Relaxed structures: Au2Pb with Zn on 6 of 16 Au sites

The cell and atoms relaxed within their starting symmetry. The learned potential PET-MAD chose the sites of any additives.

The crystal (Au10Pb8Zn6), relaxed in r2SCAN:
{"group": "P2", "cell": {"a": 8.023, "b": 5.549, "c": 11.163, "beta": 90.0}, "sites": [["Au", "1b", 0, 0.0407, 0.5], ["Au", "1d", 0.5, 0.4594, 0.5], ["Au", "2e", 0.0035, 0.0308, 0.7605], ["Au", "2e", 0.25, 0.75, 0.6259], ["Au", "2e", 0.25, 0.7499, 0.1106], ["Au", "2e", 0.4964, 0.4692, 0.7605], ["Pb", "2e", 0.1238, 0.5039, 0.8742], ["Pb", "2e", 0.1242, 0.5148, 0.3744], ["Pb", "2e", 0.3758, 0.9853, 0.3743], ["Pb", "2e", 0.3761, 0.9961, 0.8742], ["Zn", "1a", 0, 0.0016, 0], ["Zn", "1c", 0.5, 0.4983, 0], ["Zn", "2e", 0.25, 0.25, 0.6237], ["Zn", "2e", 0.25, 0.2499, 0.1269]]}
